Relaxed surfaces of CaNbO4 (P-1)

Miller indices refer to the conventional cell with roughly a = 5.4 Å, b = 5.5 Å, c = 6.5 Å, alpha = 71.1°, beta = 78.8°, gamma = 83.5°. A slab's termination, or an adsorbate's site, needn't be the most stable one. Unless it was free, the lattice is the bulk crystal's, which may come from another functional.

A (110) slab (4 Ca, 4 Nb and 16 O atoms), relaxed in RPBE:
24
Lattice="6.4766 0 0 -0.7263 7.2535 0 0 0 21.2932" pbc="T T F"
O 1.339 2.992 7.512
O 1.081 6.224 7.933
O 5.189 5.606 8.218
Ca 0.13 0.83 8.382
O 4.244 0.631 8.53
Nb 0.357 4.245 8.455
O 3.854 5.191 8.658
Ca 3.328 2.852 9.074
O 5.63 3.002 9.094
Nb 2.454 6.577 9.24
O 1.556 4.544 9.886
O 1.84 0.72 10.047
O 2.932 6.556 11.246
O 3.216 2.732 11.407
Nb 2.318 0.7 12.053
O 5.619 4.274 12.2
Ca 1.444 4.425 12.219
O 0.918 2.086 12.635
Nb 4.416 3.031 12.838
O 0.529 6.645 12.763
Ca 4.643 6.446 12.911
O 6.06 1.67 13.075
O 3.691 1.052 13.36
O 3.434 4.284 13.781

A (110) slab with H added as an adsorbate (4 Ca, 1 H, 4 Nb and 16 O atoms, net moment 1 μB), relaxed in RPBE with the first 12 atoms held:
25
Lattice="6.4766 0 0 -0.7263 7.2535 0 0 0 21.2932" pbc="T T F"
O 1.339 2.992 6.262
O 1.081 6.224 6.683
O 5.189 5.606 6.968
Ca 0.13 0.83 7.132
Nb 0.357 4.245 7.205
O 4.244 0.631 7.28
O 3.854 5.191 7.408
Ca 3.328 2.852 7.824
O 5.63 3.002 7.844
Nb 2.454 6.577 7.99
O 1.556 4.544 8.636
O 1.84 0.72 8.797
O 2.924 6.516 9.95
O 3.261 2.706 10.272
Nb 2.331 0.71 10.776
Ca 1.246 4.504 10.974
O 1.382 2.251 11.429
O 0.341 6.746 11.394
O 5.5 4.056 11.469
Ca 4.479 6.307 11.667
O 3.827 0.913 12.041
Nb 4.092 3.093 12.117
O 3.033 4.576 12.448
O 4.683 2.671 13.933
H 4.495 1.837 14.385

A (110) slab with H added as an adsorbate (4 Ca, 1 H, 4 Nb and 16 O atoms, net moment 1 μB), relaxed in RPBE with the first 12 atoms held:
25
Lattice="6.4766 0 0 -0.7263 7.2535 0 0 0 21.2932" pbc="T T F"
O 1.339 2.992 6.262
O 1.081 6.224 6.683
O 5.189 5.606 6.968
Ca 0.13 0.83 7.132
Nb 0.357 4.245 7.205
O 4.244 0.631 7.28
O 3.854 5.191 7.408
Ca 3.328 2.852 7.824
O 5.63 3.002 7.844
Nb 2.454 6.577 7.99
O 1.556 4.544 8.636
O 1.84 0.72 8.797
O 2.877 6.563 9.994
O 3.635 2.402 10.168
Nb 2.094 0.872 10.741
O 5.621 4.495 10.902
Ca 1.446 4.652 10.975
O 1.066 2.324 11.163
O 0.341 6.788 11.466
Nb 4.582 3.18 11.598
Ca 4.501 6.526 11.677
O 3.399 0.77 12.423
O 3.38 4.344 12.421
O 5.609 1.85 12.584
H 2.934 0.801 13.274

A (110) slab (4 Ca, 4 Nb and 16 O atoms), relaxed in RPBE with the first 12 atoms held:
24
Lattice="6.4766 0 0 -0.7263 7.2535 0 0 0 21.2932" pbc="T T F"
O 1.339 2.992 6.262
O 1.081 6.224 6.683
O 5.189 5.606 6.968
Ca 0.13 0.83 7.132
Nb 0.357 4.245 7.205
O 4.244 0.631 7.28
O 3.854 5.191 7.408
Ca 3.328 2.852 7.824
O 5.63 3.002 7.844
Nb 2.454 6.577 7.99
O 1.556 4.544 8.636
O 1.84 0.72 8.797
O 2.882 6.592 10.009
O 3.581 2.569 10.184
Nb 1.971 0.663 10.735
Ca 1.122 4.352 10.983
O 0.916 2.067 11.098
O 0.145 6.517 11.199
Ca 4.376 6.188 11.749
Nb 4.089 2.946 11.899
O 5.515 4.094 11.862
O 2.894 4.264 12.443
O 3.105 1.031 12.556
O 4.607 1.084 12.664

A (110) slab (6 Ca, 6 Nb and 24 O atoms), relaxed in r2SCAN+rVV10:
36
Lattice="6.4175 0 0 -0.7055 7.0524 0 0 0 24.7742" pbc="T T F"
O 1.434 2.953 7.509
O 1.242 6.166 7.881
O 5.339 5.563 8.192
Ca 0.321 0.942 8.326
O 4.423 0.754 8.408
Nb 0.524 4.232 8.449
O 4.021 5.133 8.579
Ca 3.486 2.871 9.131
Nb 2.65 6.519 9.116
O 5.774 3.048 9.205
O 1.796 4.551 9.802
O 2.091 0.931 9.871
O 3.096 6.534 11.092
O 3.341 2.806 11.476
Nb 2.488 0.851 11.853
Ca 1.598 4.472 12.067
O 1.003 2.185 12.271
O 5.716 4.322 12.284
O 6.102 1.703 12.503
O 0.682 6.618 12.49
Ca 4.801 6.468 12.707
Nb 4.616 3.037 12.921
O 3.764 1.082 13.298
O 3.303 4.406 13.682
O 5.014 2.957 14.903
O 4.603 6.389 14.972
O 1.331 0.84 15.569
Ca 3.619 1.017 15.643
Nb 3.749 4.421 15.658
O 2.377 5.807 16.195
Nb -0.542 6.708 16.326
Ca 0.366 2.946 16.448
O 2.681 3.134 16.367
O 1.059 5.378 16.582
O 5.156 4.774 16.893
O 5.67 0.935 17.265

A (001) slab (4 Ca, 4 Nb and 16 O atoms), relaxed in r2SCAN+rVV10:
24
Lattice="5.2762 0 0 0.6184 5.3423 0 0 0 25.5053" pbc="T T F"
O 3.773 1.112 7.487
O 1.909 3.308 7.643
Ca 5.638 4.751 8.448
Nb 2.855 2.117 8.644
O 1.337 0.934 9.302
O 4.159 3.3 9.51
O 3.957 0.856 10.189
O 1.412 3.451 10.278
Nb 0.228 1.942 10.574
Ca 3.024 4.848 11.154
O 0.9 1.122 12.043
O 4.64 3.235 12.123
O 4.792 2.93 13.382
O 3.255 5.044 13.462
Ca 1.131 1.317 14.351
Nb 3.927 4.223 14.932
O 2.743 2.714 15.228
O 5.474 5.309 15.316
O 5.272 2.865 15.995
O 2.818 5.231 16.204
Nb 1.3 4.048 16.861
Ca 3.793 1.415 17.057
O 2.246 2.857 17.863
O 5.658 5.053 18.018

A (221) slab (12 Ca, 12 Nb and 48 O atoms), relaxed in r2SCAN+rVV10:
72
Lattice="7.0876 0 0 -2.3427 11.8673 0 0 0 25.722" pbc="T T F"
O 4.952 9.153 7.307
O -0.257 5.332 7.643
O 2.582 7.675 7.596
O 2.253 9.077 7.57
O 2.262 11.543 7.633
Ca 0.078 10.008 7.842
Ca 4.933 6.934 7.937
O 2.934 5.317 8.021
Nb 3.722 10.442 7.96
O -1.787 11.701 8.076
Nb 1.098 6.384 8.276
O 0.028 7.845 8.568
O 4.357 3.095 9.415
Nb 3.211 4.469 9.695
Ca 4.289 0.783 9.768
O 1.712 3.066 9.849
Ca -0.527 3.924 9.781
O 3.775 10.634 9.842
O 0.152 11.023 9.909
Nb 0.625 0.268 9.969
O 2.065 1.686 9.969
O 1.311 5.607 9.978
O 4.755 5.776 9.991
O 6.499 1.59 10.175
O 1.423 8.874 11.497
O 3.191 4.762 11.706
Nb 0.266 10.241 11.716
O -1.221 8.837 11.767
O -1.594 11.353 11.75
O -0.574 4.898 11.927
O -0.887 7.461 11.931
Ca 3.641 9.696 11.93
Nb 4.708 6.067 12.005
Ca 1.333 6.619 12.021
O 1.762 11.584 12.015
O 3.562 7.439 12.3
O 0.724 2.795 13.422
Ca 2.953 3.615 13.701
Nb -0.422 4.167 13.717
O 0.181 10.518 13.707
Ca 0.645 0.538 13.792
O 5.173 2.774 13.791
O 4.86 5.337 13.795
O 5.507 1.398 13.955
O 1.095 5.472 14.016
O 3.537 10.749 13.972
Nb 1.677 11.861 14.006
O 2.863 1.361 14.225
O 4.875 8.644 15.547
O -0.469 4.459 15.731
O 2.975 4.628 15.744
O 2.221 8.549 15.753
Nb 3.661 9.966 15.753
O 1.792 11.079 15.813
Ca 4.813 6.311 15.941
O 2.574 7.169 15.873
O -1.832 11.468 15.88
Nb 1.075 5.766 16.027
Ca -0.003 9.451 15.954
O -0.071 7.14 16.307
O 4.258 2.39 17.154
Nb 3.188 3.851 17.446
O 3.73 10.401 17.646
O 1.352 4.917 17.701
Ca -0.647 3.3 17.785
Nb -1.779 11.66 17.762
Ca 4.208 0.227 17.88
O 1.704 2.56 18.126
O 4.543 4.902 18.079
O -0.319 10.559 18.089
O 2.033 1.157 18.152
O 6.422 1.082 18.415

A (110) slab (10 Ca, 10 Nb and 40 O atoms), relaxed in r2SCAN+rVV10 with the first 24 atoms held:
60
Lattice="6.4175 0 0 -0.7055 7.0524 0 0 0 32.1476" pbc="T T F"
O 6.101 1.702 12.523
O 0.672 6.623 12.54
Ca 4.794 6.456 12.834
Nb 4.621 3.053 12.898
O 3.75 1.103 13.32
O 3.31 4.471 13.577
O 4.933 3.016 14.883
O 4.493 6.383 15.141
Ca 3.449 1.03 15.627
Nb 3.622 4.434 15.563
O 1.154 0.864 15.921
O 2.142 5.784 15.938
O 2.516 3.169 16.227
O 0.822 5.301 16.21
Ca 0.221 3.002 16.521
Nb -0.658 6.651 16.585
O 4.889 4.702 17.007
O 5.154 1.017 17.264
O -0.345 6.614 18.57
O -0.08 2.929 18.828
Nb 5.466 0.98 19.25
Ca 4.587 4.629 19.313
O 3.986 2.33 19.624
O 2.293 4.462 19.607
O 1.433 2.944 7.508
O 1.251 6.164 7.894
O 5.342 5.555 8.188
Ca 0.325 0.931 8.34
O 4.428 0.746 8.435
Nb 0.528 4.226 8.446
O 4.027 5.127 8.586
Ca 3.49 2.862 9.131
Nb 2.654 6.508 9.138
O 5.78 3.047 9.211
O 1.807 4.54 9.797
O 2.084 0.914 9.889
O 3.091 6.525 11.123
O 3.345 2.786 11.466
Nb 2.485 0.838 11.867
Ca 1.585 4.48 12.048
O 1.004 2.184 12.288
O 5.722 4.335 12.264
O 2.665 1.849 19.86
O 3.66 6.75 19.883
Ca 1.379 6.605 20.099
Nb 1.185 3.194 20.28
O 0.325 1.247 20.682
O -0.127 4.56 21.025
O 1.586 3.118 22.259
O 1.157 6.545 22.351
O 4.307 0.985 22.936
Ca 0.179 1.171 23.016
Nb 0.31 4.577 23.01
O 5.355 5.958 23.562
O 5.659 3.287 23.713
Nb 2.436 6.859 23.702
Ca 3.345 3.102 23.808
O 4.039 5.53 23.96
O 1.713 4.921 24.253
O 2.237 1.089 24.64
